Relaxed crystal structures

Be3WN4 (Pmn21), relaxed in r2SCAN+rVV10:
{"group": "Pmn2_1", "cell": {"a": 5.918, "b": 5.111, "c": 4.682}, "sites": [["Be", "4b", 0.2481, 0.3397, 0], ["Be", "2a", 0, 0.1847, 0.5012], ["W", "2a", 0, 0.8353, -0.0056], ["N", "2a", 0, 0.8363, 0.3913], ["N", "2a", 0, 0.1829, 0.8754], ["N", "4b", 0.2407, 0.3398, 0.3746]]}

Be3WN4 (P-43m), relaxed in r2SCAN+rVV10:
{"group": "P-43m", "cell": {"a": 4.143}, "sites": [["W", "1a", 0, 0, 0], ["Be", "3c", 0, 0.5, 0.5], ["N", "4e", 0.2587, 0.2587, 0.2587]]}

Al2WN4 (R-3), relaxed in r2SCAN+rVV10:
{"group": "R-3", "cell": {"a": 14.105, "c": 9.469}, "sites": [["W", "18f", 0.1924, 0.9811, 0.75], ["Al", "18f", 0.1929, 0.98, 0.4168], ["Al", "18f", 0.1937, 0.9802, 0.0831], ["N", "18f", 0.2124, 0.1211, 0.7505], ["N", "18f", 0.3326, 0.0005, 0.7499], ["N", "18f", 0.1209, 0.9106, 0.9157], ["N", "18f", 0.1203, 0.9109, 0.5846]]}

Sr3WN4 (P-421c), relaxed in r2SCAN+rVV10:
{"group": "P-42_1c", "cell": {"a": 6.283, "c": 6.923}, "sites": [["Sr", "4d", 0, 0.5, 0.3497], ["Sr", "2a", 0, 0, 0], ["W", "2b", 0, 0, 0.5], ["N", "8e", 0.2955, 0.3578, 0.1493]]}

Ga2WN4 (R-3), relaxed in r2SCAN+rVV10:
{"group": "R-3", "cell": {"a": 14.372, "c": 9.595}, "sites": [["W", "18f", 0.1924, 0.9818, 0.75], ["Ga", "18f", 0.1933, 0.9799, 0.4169], ["Ga", "18f", 0.1941, 0.9801, 0.083], ["N", "18f", 0.2135, 0.1198, 0.7506], ["N", "18f", 0.3303, 0.0001, 0.7498], ["N", "18f", 0.1218, 0.9122, 0.9126], ["N", "18f", 0.1213, 0.9121, 0.5876]]}

Ga2WN4 (I-4), relaxed in r2SCAN+rVV10:
{"group": "I-4", "cell": {"a": 4.531, "c": 9.049}, "sites": [["W", "2a", 0, 0, 0], ["Ga", "2b", 0, 0, 0.5], ["Ga", "2c", 0, 0.5, 0.25], ["N", "8g", 0.22, 0.264, 0.1133]]}

Al2WN4 (I-4), relaxed in r2SCAN+rVV10:
{"group": "I-4", "cell": {"a": 4.471, "c": 8.874}, "sites": [["W", "2a", 0, 0, 0], ["Al", "2b", 0, 0, 0.5], ["Al", "2c", 0, 0.5, 0.25], ["N", "8g", 0.2207, 0.272, 0.1137]]}

Li3W2N5 (Cmc21), relaxed in r2SCAN+rVV10:
{"group": "Cmc2_1", "cell": {"a": 16.09, "b": 5.792, "c": 5.3}, "sites": [["Li", "4a", 0, 0.3387, 0.99], ["Li", "8b", 0.2034, 0.3379, 0.9984], ["W", "8b", 0.1008, 0.835, -0.0051], ["N", "4a", 0, 0.3203, 0.3943], ["N", "8b", 0.1027, 0.8638, 0.3521], ["N", "8b", 0.1865, 0.3254, 0.3923]]}

Cs3W2N5 (P-3m1), relaxed in r2SCAN:
{"group": "P-3m1", "cell": {"a": 6.223, "c": 8.351}, "sites": [["Cs", "1a", 0, 0, 0], ["Cs", "2d", "1/3", "2/3", 0.6528], ["W", "2d", "1/3", "2/3", 0.0771], ["N", "3e", 0.5, 0, 0], ["N", "2d", "1/3", "2/3", 0.2881]]}

Be3WN4 (P63mc), relaxed in r2SCAN+rVV10:
{"group": "P6_3mc", "cell": {"a": 5.924, "c": 4.669}, "sites": [["W", "2b", "1/3", "2/3", 0], ["Be", "6c", 0.8413, 0.1587, 0.0067], ["N", "2b", "1/3", "2/3", 0.3966], ["N", "6c", 0.84, 0.16, 0.3804]]}

Be3WN4 (I-42m), relaxed in r2SCAN+rVV10:
{"group": "I-42m", "cell": {"a": 4.149, "c": 8.252}, "sites": [["W", "2a", 0, 0, 0], ["Be", "2b", 0, 0, 0.5], ["Be", "4d", 0, 0.5, 0.25], ["N", "8i", 0.259, 0.259, 0.1293]]}
